Relaxed point defects in PBrS2Zn4 (I-42m)

Each is one defect in a periodic cell, named by the atoms that it adds and removes. Nearby atoms may have rearranged, and its site needn't be the most stable one. Unless it was free, the lattice is the bulk crystal's, which may come from another functional.

P in place of one Zn atom (Br6P7S12Zn23, charge +1), loosely relaxed in r2SCAN:
48
Lattice="2.7592 -8.2776 -5.58 2.7592 8.2776 -5.58 8.2776 -2.7592 5.58" pbc="T T T"
P 5.559 0.074 -10.975
S 5.489 -2.743 -8.433
S 8.052 -0.01 -8.409
S 5.482 2.513 -8.36
Zn 3.96 -3.957 -7.106
Zn 6.947 -1.627 -7.022
Zn 3.871 1.387 -6.98
Br 5.829 -5.218 -6.036
P 8.349 -2.683 -5.598
P 2.763 2.756 -5.568
Br 5.527 5.483 -5.597
Br 5.488 -0.039 -5.52
Zn 7.097 -3.936 -4.17
P 4.081 -6.917 -4.129
Zn 3.924 -1.568 -4.07
Zn 9.484 -1.493 -4.062
Zn 7.116 1.51 -4.098
Zn 3.99 3.934 -4.07
Zn 12.519 -3.955 -4.006
S 8.235 -5.543 -2.857
S 5.615 2.765 -2.85
S 5.504 -2.813 -2.83
S 10.945 -2.815 -2.756
S 2.749 0.004 -2.777
S 8.269 -0.007 -2.742
S 11.058 2.81 -2.709
Zn 6.696 -6.693 -1.554
Zn 4.36 1.232 -1.57
Zn 4.349 -4.365 -1.52
Zn 9.741 -4.398 -1.462
Zn 6.69 -1.261 -1.484
Zn 9.823 1.212 -1.468
Zn 6.742 4.32 -1.502
Zn 9.875 -9.741 -1.42
Zn 1.277 -1.163 -1.39
Br 8.264 -8.247 -0.012
P 11.027 -5.563 0.013
P 5.545 -5.533 0.006
Br 8.27 -2.772 -0.002
P 5.504 0.016 -0.024
Br 8.306 2.8 0.01
Zn 4.324 -1.236 1.448
Zn 9.782 -6.725 1.504
Zn 6.746 -4.279 1.495
Zn 9.82 -1.217 1.494
Zn 6.743 1.2 1.461
S 5.573 -2.708 2.844
S 8.276 0.003 2.781

P in place of one Zn atom (Br6P7S12Zn23, charge +2, atomic moments summing to 0.7 μB), loosely relaxed in r2SCAN:
48
Lattice="2.7592 -8.2776 -5.58 2.7592 8.2776 -5.58 8.2776 -2.7592 5.58" pbc="T T T"
P 5.527 0.023 -11.012
S 8.041 0.046 -8.46
S 5.5 -2.783 -8.408
S 5.554 2.507 -8.429
Zn 3.971 -3.981 -7.073
Zn 6.914 -1.604 -7.025
Zn 3.894 1.382 -7.001
Br 5.659 -5.382 -5.754
P 2.778 -2.76 -5.578
P 8.323 -2.684 -5.629
P 2.786 2.763 -5.601
Br 5.492 -0.03 -5.544
P 8.286 2.736 -5.547
Zn 7.093 -3.91 -4.15
P 3.948 -7.074 -4.066
Zn 3.94 -1.546 -4.053
Zn 9.462 -1.51 -4.071
Zn 7.062 1.516 -4.08
Zn 3.998 3.93 -4.088
Zn 12.493 -4.025 -3.984
S 8.262 -5.504 -2.848
S 5.529 -2.763 -2.82
S 10.966 -2.794 -2.787
S 2.757 0.024 -2.766
S 8.277 0.007 -2.772
S 5.566 2.771 -2.81
S 11.053 2.815 -2.713
Zn 6.74 -6.621 -1.528
Zn 4.439 -4.308 -1.506
Zn 9.769 -4.349 -1.465
Zn 6.729 -1.219 -1.487
Zn 4.339 1.243 -1.524
Zn 9.823 1.202 -1.489
Zn 6.737 4.307 -1.496
Zn 9.87 -9.722 -1.45
Zn 1.305 -1.181 -1.421
Br 8.257 -8.256 -0.036
Br 2.782 -2.796 -0.03
Br 8.268 -2.763 -0.001
P 5.529 0.033 -0.016
Br 8.311 2.796 0.005
Zn 9.69 -6.63 1.398
Zn 4.418 -1.332 1.384
Zn 6.751 -4.281 1.492
Zn 9.837 -1.223 1.456
Zn 6.746 1.211 1.486
S 8.305 0.003 2.777
S 5.583 -2.733 2.856

Zn in place of one Br atom (Br5P6S12Zn25, charge -1), relaxed in r2SCAN:
48
Lattice="2.7592 -8.2776 -5.58 2.7592 8.2776 -5.58 8.2776 -2.7592 5.58" pbc="T T T"
S 5.482 -2.845 -8.557
Zn 6.762 -1.322 -7.279
Zn 4.185 1.272 -7.314
Zn 3.974 -3.871 -7.076
P 8.037 -2.556 -5.685
Zn 5.467 -0.004 -5.685
P 2.947 2.498 -5.678
Br 5.514 -5.467 -5.569
P 13.769 -2.75 -5.591
Br 5.497 5.494 -5.587
P 3.023 -2.473 -5.535
P 8.042 2.478 -5.45
Zn 12.507 -4.02 -4.191
Zn 9.39 -1.499 -4.194
Zn 3.981 3.841 -4.156
Zn 3.984 -7.045 -4.138
Zn 7.084 -3.882 -4.066
Zn 4.344 -1.216 -3.902
Zn 6.705 1.144 -3.93
S 10.924 -2.779 -2.982
S 5.558 -8.257 -2.886
S 2.77 -5.443 -2.917
S 11.047 2.711 -2.814
S 8.253 5.502 -2.789
S 8.269 -5.477 -2.738
S 8.329 -0.067 -2.691
S 2.712 0.012 -2.685
S 5.481 2.791 -2.708
S 5.531 -2.861 -2.632
Zn 6.655 -6.729 -1.454
Zn 9.9 -4.273 -1.488
Zn 1.152 -1.24 -1.483
Zn 9.997 1.053 -1.507
Zn 6.583 4.448 -1.49
Zn 4.281 -4.453 -1.417
Zn 6.774 -1.283 -1.415
Zn 4.28 1.23 -1.437
Br 8.235 2.735 -0.107
Br 8.344 -8.203 -0.05
P 5.547 0.008 0.004
Br 8.218 -2.868 0.105
Zn 10.001 -6.515 1.426
Zn 6.549 -4.498 1.538
Zn 4.326 -1.228 1.452
Zn 9.874 -1.239 1.472
Zn 6.72 1.246 1.511
S 8.321 0.038 2.774
Zn 7.078 -1.528 4.053

Zn in place of one Br atom (Br5P6S12Zn25, charge -3), relaxed in r2SCAN:
48
Lattice="2.7592 -8.2776 -5.58 2.7592 8.2776 -5.58 8.2776 -2.7592 5.58" pbc="T T T"
P 5.502 0.032 -11.083
S 5.447 -2.843 -8.453
Zn 3.907 -4.005 -7.154
Zn 6.357 -0.997 -6.996
Zn 4.549 0.889 -7.012
Br 5.506 -5.528 -5.671
P 7.914 -2.39 -5.648
Br 10.995 -0.059 -5.587
P 3.147 2.417 -5.608
Br 5.521 5.515 -5.513
Zn 5.526 0.029 -4.903
Zn 4.001 -1.59 -4.425
Zn 7.012 -3.879 -4.168
Zn 7.063 1.538 -4.178
Zn 12.51 -3.99 -4.078
Zn 9.336 -1.543 -4.076
Zn 4.003 -7.027 -4.041
Zn 3.984 3.848 -4.04
S 8.247 -5.5 -2.934
S 10.917 -2.792 -2.857
S 5.574 -8.226 -2.81
S 2.814 -5.483 -2.753
S 5.457 -2.842 -2.782
S 2.699 -0.079 -2.769
S 8.429 0.074 -2.67
S 11.089 2.741 -2.668
S 5.619 2.915 -2.674
Zn 6.691 -1.172 -1.685
Zn 4.381 1.162 -1.69
Zn 9.784 -4.349 -1.569
Zn 9.865 -9.792 -1.47
Zn 6.727 -6.667 -1.528
Zn 6.474 4.657 -1.451
Zn 4.392 -4.371 -1.434
Zn 1.228 -1.166 -1.39
Zn 10.154 0.929 -1.423
P 10.874 -5.667 -0.08
P 5.52 -0.018 -0.101
Br 8.288 -2.732 -0.015
Br 8.268 2.771 -0.048
P 5.67 -5.455 0.085
Zn 9.929 -1.279 1.428
Zn 6.745 1.229 1.353
Zn 4.321 -1.148 1.466
Zn 9.832 -6.757 1.574
Zn 6.799 -4.267 1.612
S 8.28 -0.052 2.663
S 5.512 -2.694 2.84

Zn in place of one Br atom (Br5P6S12Zn25, charge -2, atomic moments summing to 0.5 μB), relaxed in r2SCAN:
48
Lattice="2.7592 -8.2776 -5.58 2.7592 8.2776 -5.58 8.2776 -2.7592 5.58" pbc="T T T"
S 5.461 -2.846 -8.522
Zn 6.449 -1.04 -7.161
Zn 4.475 0.93 -7.171
Zn 3.938 -3.954 -7.14
Br 5.508 -5.51 -5.65
P 7.933 -2.414 -5.684
P 3.108 2.4 -5.657
P 13.76 -2.736 -5.555
P 8.299 2.708 -5.496
Br 5.514 5.505 -5.545
Zn 5.524 0.028 -5.136
Zn 12.485 -4.019 -4.157
Zn 7.035 -3.863 -4.156
Zn 3.986 -7.026 -4.109
Zn 4.043 -1.508 -4.135
Zn 9.344 -1.518 -4.13
Zn 3.987 3.828 -4.106
Zn 7.013 1.459 -4.033
S 8.238 -5.486 -2.878
S 10.913 -2.795 -2.918
S 5.539 -8.232 -2.845
S 2.785 -5.486 -2.823
S 8.248 5.545 -2.757
S 5.475 -2.853 -2.725
S 2.696 -0.056 -2.73
S 8.375 0.019 -2.665
S 11.058 2.712 -2.725
S 5.568 2.853 -2.685
Zn 9.814 -4.33 -1.553
Zn 6.71 -1.23 -1.564
Zn 4.332 1.186 -1.578
Zn 6.702 -6.701 -1.518
Zn 10.12 0.942 -1.457
Zn 6.493 4.586 -1.462
Zn 4.324 -4.405 -1.434
Zn 1.181 -1.218 -1.424
Br 8.239 2.755 -0.093
Br 8.28 -8.283 -0.043
P 11.027 -5.512 -0.034
Br 8.255 -2.79 0.031
P 5.52 -0.013 -0.048
Zn 9.917 -1.267 1.425
Zn 6.74 1.251 1.401
Zn 9.858 -6.702 1.49
Zn 4.312 -1.177 1.479
Zn 6.703 -4.351 1.579
S 8.301 -0.013 2.687
Zn 7.096 -1.522 4.054

Zn in place of one S atom (Br6P6S11Zn25, charge +4), relaxed in r2SCAN:
48
Lattice="2.7592 -8.2776 -5.58 2.7592 8.2776 -5.58 8.2776 -2.7592 5.58" pbc="T T T"
S 5.592 -2.878 -8.286
S 8.329 -0.051 -8.294
Zn 3.958 -4.021 -7.038
Zn 7.064 -1.585 -7.033
Zn 3.668 1.104 -6.647
P 8.311 -2.759 -5.567
P 2.866 -2.651 -5.599
Br 5.588 0 -5.559
P 2.829 2.836 -5.575
P 8.247 2.761 -5.577
P 2.77 8.218 -5.564
Br 5.5 -5.494 -5.518
Zn 12.135 -1.69 -4.567
Zn 4.494 -7.428 -4.435
Zn 12.718 -4.332 -4.119
Zn 7.069 -3.912 -4.077
Zn 9.236 -1.482 -3.997
Zn 3.981 -1.436 -4.034
Zn 7.037 1.613 -4.045
Zn 4.073 3.898 -4.016
S 11.093 -2.775 -2.859
S 8.254 -5.491 -2.823
S 5.561 -2.639 -2.813
S 2.766 0.103 -2.777
S 8.251 0.094 -2.731
S 5.569 2.762 -2.708
S 10.96 2.861 -2.721
S 8.285 5.489 -2.75
Zn 6.589 -6.544 -1.66
Zn 1.322 -1.222 -1.616
Zn 6.746 -1.12 -1.452
Zn 9.837 1.19 -1.484
Zn 9.665 -4.401 -1.41
Zn 4.352 1.231 -1.449
Zn 6.773 4.278 -1.418
Zn 4.666 -3.78 -1.106
Br 2.698 -2.682 0.005
Br 8.294 -2.724 -0.008
Br 8.306 2.721 0.041
Br 8.217 -8.11 0.106
P 5.497 0 0.052
Zn 9.474 -6.179 1.203
Zn 6.692 -4.258 1.464
Zn 9.842 -1.125 1.463
Zn 6.713 1.213 1.504
Zn 4.376 -1.224 1.568
S 8.297 0.029 2.782
Zn 7.253 -1.683 3.808

Zn in place of one S atom (Br6P6S11Zn25, charge -2), relaxed in r2SCAN:
48
Lattice="2.7592 -8.2776 -5.58 2.7592 8.2776 -5.58 8.2776 -2.7592 5.58" pbc="T T T"
S 5.464 -2.797 -8.407
S 8.358 -0.165 -8.272
Zn 5.145 2.822 -8.315
Zn 3.894 1.27 -7.196
Zn 7.034 -1.683 -7.089
Zn 3.925 -3.955 -7.018
Br 5.572 -5.489 -5.758
P 8.308 -2.825 -5.611
P 2.797 2.622 -5.605
Br 5.589 -0.093 -5.487
Br 11.023 0.034 -5.538
Br 5.484 5.551 -5.539
P 2.863 -8.045 -5.354
Zn 7.082 -4.041 -4.157
Zn 9.466 -1.507 -4.173
Zn 7.111 1.587 -4.169
Zn 3.972 3.952 -4.177
Zn 12.602 -3.877 -4.061
Zn 3.991 -1.566 -4.112
Zn 3.993 -6.975 -3.531
S 10.825 -2.914 -2.875
S 5.626 -2.725 -2.871
S 8.182 -5.641 -2.818
S 2.765 -0.006 -2.77
S 8.346 0.068 -2.826
S 5.555 2.772 -2.84
Zn 4.592 -4.765 -2.188
Zn 9.698 -4.409 -1.559
Zn 6.779 -1.18 -1.555
Zn 4.333 1.241 -1.53
Zn 9.986 1.199 -1.519
Zn 6.781 4.293 -1.53
Zn 9.839 -9.804 -1.358
Zn 6.695 -6.837 -1.383
Zn 1.208 -1.049 -1.305
P 5.469 -5.411 -0.088
P 10.956 -5.454 -0.015
Br 8.264 -2.733 -0.027
P 5.525 -0.019 -0.048
Br 8.313 2.724 0.002
Zn 4.297 -1.249 1.441
Zn 6.655 -4.242 1.455
Zn 6.722 1.17 1.47
Zn 9.822 -1.171 1.55
Zn 9.917 -6.325 1.831
S 5.553 -2.694 2.828
S 8.241 0.002 2.829
S 8.156 -5.245 2.921

Zn in place of one S atom (Br6P6S11Zn25, charge -4), loosely relaxed in r2SCAN:
48
Lattice="2.7592 -8.2776 -5.58 2.7592 8.2776 -5.58 8.2776 -2.7592 5.58" pbc="T T T"
Zn 4.64 2.118 -9.274
S 8.355 -0.152 -8.418
S 5.456 -2.707 -8.325
Zn 7.074 -1.556 -7.069
Zn 3.885 -3.921 -7.006
Zn 4.39 1.932 -6.902
Br 5.621 -5.47 -5.819
P 8.306 -2.77 -5.591
P 2.867 -8.182 -5.497
P 2.751 2.749 -5.477
Br 5.594 -0.14 -5.403
Br 5.491 5.564 -5.413
Zn 7.176 1.579 -4.201
Zn 7.058 -3.901 -4.072
Zn 4.003 -1.695 -4.058
Zn 9.584 -1.534 -4.146
Zn 3.959 4.049 -4.055
Zn 12.602 -3.78 -3.995
Zn 4.159 -6.863 -3.869
Zn 1.964 -3.805 -3.523
S 8.176 -5.565 -2.834
S 10.912 -2.818 -2.75
S 5.605 -2.746 -2.75
S 2.747 -0.057 -2.769
S 8.37 0.055 -2.831
S 5.559 2.737 -2.821
S 8.328 5.461 -2.774
Zn 3.619 -5.132 -2.18
Zn 9.779 -4.395 -1.555
Zn 6.78 -1.168 -1.594
Zn 6.509 -6.702 -1.534
Zn 4.326 1.174 -1.543
Zn 9.966 1.181 -1.517
Zn 6.741 4.283 -1.499
Zn 9.808 -9.84 -1.405
Zn 1.136 -1.27 -1.431
Br 8.079 -8.261 -0.276
P 5.252 -5.347 -0.226
P 10.91 -5.514 0.04
Br 8.26 -2.738 0.019
P 5.554 -0.024 -0.034
Br 8.283 2.755 0.028
Zn 6.609 -4.429 1.35
Zn 4.375 -1.31 1.46
Zn 6.699 1.214 1.487
Zn 9.809 -1.236 1.554
S 8.181 -5.448 2.763
S 8.231 0.004 2.823

Zn in place of one S atom (Br6P6S11Zn25, charge +3, atomic moments summing to 0.5 μB), relaxed in r2SCAN:
48
Lattice="2.7592 -8.2776 -5.58 2.7592 8.2776 -5.58 8.2776 -2.7592 5.58" pbc="T T T"
S 5.529 -2.82 -8.358
S 8.326 -0.069 -8.324
Zn 3.956 -3.996 -7.079
Zn 7.022 -1.597 -7.055
Zn 3.699 1.216 -6.79
Br 5.518 -5.519 -5.555
P 2.826 -2.755 -5.552
P 8.261 -2.783 -5.595
Br 5.515 -0.012 -5.587
Br 10.965 0.019 -5.584
P 8.257 2.747 -5.58
P 2.776 2.82 -5.576
P 13.693 -2.737 -5.542
Zn 4.462 -7.433 -4.451
Zn 12.577 -4.176 -4.1
Zn 7.081 -3.95 -4.069
Zn 9.348 -1.546 -4.075
Zn 7.026 1.583 -4.073
Zn 3.938 -1.489 -4.025
Zn 4.021 3.921 -4.045
Zn 12.787 -1.153 -3.947
S 11.022 -2.806 -2.861
S 8.277 -5.504 -2.804
S 5.574 -2.647 -2.815
S 2.738 0.07 -2.771
S 8.29 0.059 -2.805
S 5.533 2.752 -2.76
S 8.286 5.48 -2.784
S 11 2.829 -2.722
Zn 6.644 -6.61 -1.615
Zn 1.248 -1.16 -1.534
Zn 6.791 -1.118 -1.482
Zn 4.343 1.207 -1.481
Zn 9.816 1.205 -1.497
Zn 6.735 4.294 -1.476
Zn 9.74 -4.38 -1.41
Zn 4.675 -3.809 -1.13
Br 2.7 -2.698 -0.011
Br 8.294 -2.746 -0.003
P 5.522 -0.005 0.018
Br 8.274 2.74 -0.003
Zn 9.529 -6.452 1.295
Zn 6.732 -4.298 1.473
Zn 4.381 -1.236 1.525
Zn 9.814 -1.163 1.475
Zn 6.726 1.219 1.485
S 8.275 0.016 2.785
Zn 7.068 -1.542 3.956

Zn in place of one S atom (Br6P6S11Zn25, charge -1, atomic moments summing to 0.5 μB), relaxed in r2SCAN:
48
Lattice="2.7592 -8.2776 -5.58 2.7592 8.2776 -5.58 8.2776 -2.7592 5.58" pbc="T T T"
Zn 5.211 2.666 -8.466
S 5.471 -2.76 -8.373
S 8.383 -0.144 -8.33
Zn 7.025 -1.599 -7.071
Zn 3.746 1.454 -7.081
Zn 3.917 -3.954 -7.043
Br 5.633 -5.479 -5.777
P 8.304 -2.765 -5.609
Br 11.011 0.017 -5.558
Br 5.487 5.512 -5.575
Br 5.504 -0.057 -5.528
P 2.865 -8.02 -5.344
Zn 7.084 1.542 -4.182
Zn 7.111 -3.983 -4.13
Zn 3.966 -1.592 -4.084
Zn 9.463 -1.509 -4.121
Zn 3.991 3.992 -4.125
Zn 12.625 -3.847 -4.016
Zn 4.303 -6.83 -3.847
S 8.218 -5.605 -2.813
S 10.871 -2.854 -2.802
S 5.582 -2.768 -2.846
S 2.752 -0.021 -2.766
S 8.304 0.05 -2.804
S 5.566 2.765 -2.84
S 10.931 2.968 -2.636
Zn 4.665 -4.858 -2.152
Zn 4.363 1.198 -1.561
Zn 9.748 -4.412 -1.515
Zn 6.762 -1.22 -1.543
Zn 9.837 1.245 -1.452
Zn 6.755 4.311 -1.52
Zn 9.852 -9.816 -1.389
Zn 6.727 -6.84 -1.418
Zn 1.223 -1.07 -1.28
P 5.495 -5.465 -0.069
P 10.961 -5.53 0.035
Br 8.273 -2.758 -0.011
P 5.546 -0.022 -0.045
Br 8.29 2.807 0.039
P 10.976 -0.021 0.061
Zn 4.332 -1.28 1.421
Zn 6.676 -4.261 1.462
Zn 6.733 1.191 1.464
Zn 9.79 -1.209 1.57
Zn 9.684 -6.519 1.664
S 5.562 -2.724 2.827
S 8.235 0.004 2.83

Zn in place of one S atom (Br6P6S11Zn25, charge -3, atomic moments summing to 0.5 μB), loosely relaxed in r2SCAN:
48
Lattice="2.7592 -8.2776 -5.58 2.7592 8.2776 -5.58 8.2776 -2.7592 5.58" pbc="T T T"
Zn 5.062 2.391 -8.651
S 5.443 -2.768 -8.394
S 8.385 -0.156 -8.363
Zn 7.024 -1.601 -7.131
Zn 3.724 1.384 -7.115
Zn 3.894 -3.935 -7.041
Br 5.624 -5.485 -5.806
P 8.289 -2.781 -5.659
Br 10.985 0.028 -5.592
P 2.9 -8.143 -5.461
Br 5.545 -0.071 -5.523
Br 5.477 5.537 -5.406
Zn 3.98 -1.58 -4.161
Zn 9.474 -1.51 -4.189
Zn 7.125 1.623 -4.212
Zn 7.12 -3.972 -4.131
Zn 3.96 3.953 -4.135
Zn 12.626 -3.773 -3.998
Zn 4.244 -6.868 -3.888
Zn 2.001 -3.611 -3.423
S 5.622 -2.726 -2.894
S 8.306 0.057 -2.853
S 8.155 -5.632 -2.832
S 10.771 -2.938 -2.821
S 2.744 -0.029 -2.786
S 5.545 2.737 -2.837
S 10.922 2.859 -2.784
Zn 4.177 -4.636 -2.295
Zn 6.782 -1.218 -1.572
Zn 4.336 1.17 -1.556
Zn 9.679 -4.478 -1.501
Zn 9.883 1.217 -1.518
Zn 6.762 4.28 -1.54
Zn 9.823 -9.821 -1.357
Zn 6.614 -6.81 -1.428
Zn 1.144 -1.229 -1.415
P 5.319 -5.37 -0.236
P 5.536 -0.059 -0.057
P 10.92 -5.553 0.034
Br 8.239 -2.77 -0.002
P 10.959 -0.067 0.036
Br 8.263 2.758 0.016
Zn 6.577 -4.4 1.397
Zn 4.366 -1.312 1.464
Zn 6.686 1.175 1.462
Zn 9.775 -1.201 1.587
S 5.588 -2.778 2.824
S 8.199 0.004 2.83

Zn in place of one P atom (Br6P5S12Zn25, charge +3), relaxed in r2SCAN:
48
Lattice="2.7592 -8.2776 -5.58 2.7592 8.2776 -5.58 8.2776 -2.7592 5.58" pbc="T T T"
S 5.562 -2.789 -8.352
S 8.295 -0.06 -8.35
S 5.449 2.786 -8.36
Zn 3.974 -3.959 -7.002
Zn 7.032 -1.538 -6.995
Zn 3.988 1.508 -7.001
Br 5.449 -5.596 -5.561
P 8.25 -2.789 -5.567
P 2.761 -2.71 -5.575
Br 5.525 0.002 -5.58
P 8.256 2.747 -5.595
P 2.762 2.753 -5.576
Zn 9.422 -1.554 -4.09
Zn 4.027 -1.541 -4.109
Zn 7.067 1.545 -4.086
Zn 3.976 3.914 -4.084
Zn 7.055 -3.965 -4.046
Zn 4.263 -6.764 -3.733
Zn 12.273 -4.283 -3.749
S 8.28 -5.513 -2.777
S 5.511 -2.754 -2.774
S 11.017 -2.714 -2.779
S 8.273 0.001 -2.801
S 2.787 0.053 -2.79
S 10.98 2.729 -2.826
S 5.527 2.759 -2.799
S 8.231 5.472 -2.823
Zn 1.501 -1.516 -1.856
Zn 6.759 -6.718 -1.475
Zn 4.31 -4.277 -1.485
Zn 9.771 -4.287 -1.452
Zn 6.739 -1.211 -1.499
Zn 9.828 1.133 -1.508
Zn 4.381 1.217 -1.485
Zn 6.664 4.301 -1.491
Br 8.334 -8.358 -0.028
Br 2.681 -2.692 -0.022
Br 8.266 -2.748 0.014
P 5.574 0.02 0.006
Br 8.355 2.832 -0.018
Zn 9.816 -6.719 1.423
Zn 6.737 -4.28 1.404
Zn 4.311 -1.194 1.421
Zn 9.809 -1.235 1.441
Zn 6.734 1.281 1.481
S 8.331 0.037 2.783
Zn 6.759 -1.253 3.712
Zn 8.281 -2.742 5.547

Zn in place of one P atom (Br6P5S12Zn25, charge -1), relaxed in r2SCAN:
48
Lattice="2.7592 -8.2776 -5.58 2.7592 8.2776 -5.58 8.2776 -2.7592 5.58" pbc="T T T"
S 5.366 2.844 -8.318
S 5.654 -2.852 -8.192
Zn 7.226 -1.515 -7.056
Zn 4.061 -3.99 -7.014
Zn 3.906 1.567 -7.013
Br 10.983 -0.131 -5.683
P 8.203 2.701 -5.671
Br 5.544 -5.585 -5.56
Br 5.483 -0.028 -5.605
P 8.308 -2.807 -5.548
Zn 3.188 -7.011 -4.28
Zn 7.031 -4.015 -4.122
Zn 3.966 -1.604 -4.143
Zn 9.511 -1.57 -4.092
Zn 7.042 1.53 -4.108
Zn 4.025 3.997 -4.103
Zn 12.794 -3.862 -3.597
S 10.874 2.627 -3.053
S 5.402 -8.283 -2.928
S 2.784 0.002 -2.905
S 8.231 -5.561 -2.798
S 5.496 -2.784 -2.808
S 8.257 -0.029 -2.809
S 5.517 2.721 -2.79
S 10.967 -2.776 -2.655
S 8.31 5.5 -2.736
Zn 6.618 -6.828 -1.593
Zn 9.744 -4.387 -1.462
Zn 4.228 -4.274 -1.485
Zn 6.705 -1.22 -1.514
Zn 4.3 1.186 -1.478
Zn 9.768 1.248 -1.512
Zn 6.755 4.311 -1.523
Zn 10.835 -9.523 -1.13
Zn 10.93 4.891 -0.077
P 11.007 -5.591 -0.013
Br 8.244 -2.773 0.009
Br 2.729 -2.728 -0.016
P 5.484 -0.065 0.008
P 11.024 0.095 -0.01
Br 8.256 2.756 -0.01
Zn 9.684 -6.843 1.341
Zn 6.514 -4.296 1.437
Zn 9.852 -1.181 1.421
Zn 6.69 1.239 1.419
Zn 4.314 -1.272 1.579
S 8.379 0.129 2.679
Zn 9.241 -3.915 3.55

Zn in place of one P atom (Br6P5S12Zn25, charge -3), relaxed in r2SCAN:
48
Lattice="2.7592 -8.2776 -5.58 2.7592 8.2776 -5.58 8.2776 -2.7592 5.58" pbc="T T T"
S 5.58 -2.78 -8.305
Zn 4.032 -3.935 -7.054
Zn 7.183 -1.568 -7.1
Zn 3.96 1.62 -7.13
P 8.235 2.708 -5.667
Br 5.611 -5.463 -5.624
P 8.301 -2.802 -5.561
Br 5.498 -0.038 -5.642
Br 10.919 0.012 -5.511
Br 5.531 5.376 -5.538
Zn 3.504 -7.592 -4.583
Zn 7.052 -4.006 -4.106
Zn 3.969 -1.577 -4.133
Zn 9.494 -1.574 -4.088
Zn 7.034 1.527 -4.144
Zn 3.919 3.981 -4.12
Zn 12.848 -3.677 -3.901
S 2.873 0.083 -2.926
S 5.542 -8.329 -2.823
S 2.713 -5.505 -2.833
S 8.256 -5.549 -2.779
S 5.488 -2.798 -2.806
S 8.194 -0.051 -2.814
S 5.495 2.737 -2.838
S 10.919 2.725 -2.837
S 8.239 5.419 -2.801
S 10.955 -2.759 -2.698
Zn 9.778 1.209 -1.564
Zn 6.688 -6.843 -1.519
Zn 4.196 -4.371 -1.526
Zn 9.793 -4.338 -1.457
Zn 6.67 -1.243 -1.491
Zn 4.338 1.223 -1.5
Zn 6.717 4.281 -1.532
Zn 10.598 -9.418 -0.971
Zn 1.605 -0.489 -0.983
Zn 10.267 4.782 -0.712
P 10.999 0.023 -0.053
Br 8.098 2.603 -0.1
P 10.993 -5.578 0.018
Br 8.223 -2.776 0.026
P 5.425 -0.093 0.013
Zn 9.823 -1.183 1.444
Zn 6.656 1.178 1.442
Zn 6.591 -4.416 1.505
Zn 4.269 -1.352 1.545
Zn 9.724 -6.737 1.552
S 8.358 0.153 2.673

Zn in place of one P atom (Br6P5S12Zn25, charge -2, atomic moments summing to 0.5 μB), relaxed in r2SCAN:
48
Lattice="2.7592 -8.2776 -5.58 2.7592 8.2776 -5.58 8.2776 -2.7592 5.58" pbc="T T T"
S 5.633 -2.744 -8.34
S 5.456 2.78 -8.336
Zn 4.089 -3.871 -7.106
Zn 7.225 -1.537 -7.107
Zn 3.956 1.568 -7.057
Br 5.635 -5.493 -5.65
P 8.309 -2.803 -5.57
Br 5.502 -0.061 -5.605
Br 10.948 -0.072 -5.626
P 8.22 2.72 -5.647
Br 5.437 5.554 -5.619
Zn 3.324 -7.356 -4.237
Zn 7.06 -3.999 -4.104
Zn 3.959 -1.599 -4.102
Zn 9.518 -1.591 -4.09
Zn 7.047 1.513 -4.123
Zn 3.989 3.991 -4.133
Zn 12.781 -3.695 -3.788
S 10.964 2.622 -2.961
S 5.478 -8.282 -2.913
S 2.798 -0.001 -2.856
S 8.249 -5.555 -2.781
S 5.507 -2.798 -2.789
S 8.238 -0.054 -2.817
S 5.499 2.707 -2.825
S 8.276 5.424 -2.735
S 10.927 -2.768 -2.628
Zn 0.936 -1.023 -1.78
Zn 6.653 -6.822 -1.543
Zn 4.202 -4.295 -1.471
Zn 6.71 -1.235 -1.49
Zn 4.32 1.176 -1.481
Zn 9.785 1.195 -1.541
Zn 6.732 4.242 -1.511
Zn 9.76 -4.378 -1.426
Zn 11.097 -9.244 -0.894
Zn 10.133 5.162 -0.486
Br 8.167 2.604 -0.075
P 11.034 -5.599 0.003
P 5.47 -0.095 0.023
P 11.027 0.036 -0.028
Br 8.238 -2.789 0.051
Zn 9.757 -6.872 1.411
Zn 9.87 -1.211 1.446
Zn 6.584 -4.378 1.506
Zn 6.677 1.181 1.462
Zn 4.316 -1.332 1.57
S 8.421 0.156 2.67
